Relaxed crystal structures

CePdF6 (Fm-3m), relaxed in r2SCAN:
{"group": "Fm-3m", "cell": {"a": 8.62}, "sites": [["Ce", "4a", 0, 0, 0], ["Pd", "4b", 0.5, 0.5, 0.5], ["F", "24e", 0.2519, 0, 0]]}

PdBF7 (P21), relaxed in r2SCAN:
{"group": "P2_1", "cell": {"a": 5.41, "b": 4.651, "c": 10.411, "beta": 96.6}, "sites": [["Pd", "2a", 0.2501, 0, 0.0008], ["F", "2a", 0.4808, 0.2508, -0.0796], ["F", "2a", 0.0172, -0.2507, 0.0799], ["F", "2a", 0.2812, 0.239, 0.1479], ["F", "2a", 0.2186, -0.2346, -0.1466], ["B", "2a", 0.3386, 0.4524, 0.3874], ["F", "2a", 0.3391, 0.6902, 0.3187], ["F", "2a", 0.5481, 0.3087, 0.4155], ["F", "2a", 0.1324, 0.3573, 0.4264]]}

PdF4 (I41md), relaxed in r2SCAN:
{"group": "I4_1md", "cell": {"a": 6.581, "c": 5.825}, "sites": [["Pd", "4a", 0, 0, 0], ["F", "8b", 0, 0.205, 0.2588], ["F", "8b", 0, 0.203, -0.2181]]}

PdSnF8 (C2), relaxed in r2SCAN:
{"group": "I2", "cell": {"a": 6.911, "b": 5.728, "c": 6.468, "beta": 92.29}, "sites": [["Pd", "2a", 0, 0, 0], ["Sn", "2b", 0.5, 0.2044, 0], ["F", "4c", 0.2098, 0.2413, 0.0289], ["F", "4c", 0.1988, -0.2151, 0.0286], ["F", "4c", -0.019, -0.0068, 0.3004], ["F", "4c", 0.5362, 0.0044, 0.2298]]}

PdSnF6 (R-3), relaxed in HSE06:
{"group": "R-3", "cell": {"a": 5.469, "c": 14.393}, "sites": [["Sn", "3a", 0, 0, 0], ["Pd", "3b", 0, 0, 0.5], ["F", "18f", 0.2685, 0.3152, 0.0789]]}

NaPdF5 (C2/c), relaxed in r2SCAN:
{"group": "C2/c", "cell": {"a": 8.812, "b": 6.59, "c": 7.382, "beta": 112.96}, "sites": [["Pd", "4a", 0, 0, 0], ["Na", "4e", 0, 0.5273, 0.25], ["F", "4e", 0, 0.9045, 0.25], ["F", "8f", 0.0453, 0.7205, 0.9762], ["F", "8f", 0.7726, 0.9373, 0.8742]]}

PdTiF8 (C2), relaxed in r2SCAN:
{"group": "I2", "cell": {"a": 6.762, "b": 5.781, "c": 6.423, "beta": 90.9}, "sites": [["Pd", "2a", 0, 0, 0], ["Ti", "2b", 0.5, 0.2128, 0], ["F", "4c", 0.2151, 0.2403, 0.0082], ["F", "4c", 0.1991, -0.2191, 0.0087], ["F", "4c", -0.006, -0.0068, 0.3012], ["F", "4c", 0.5102, 0.023, 0.2083]]}
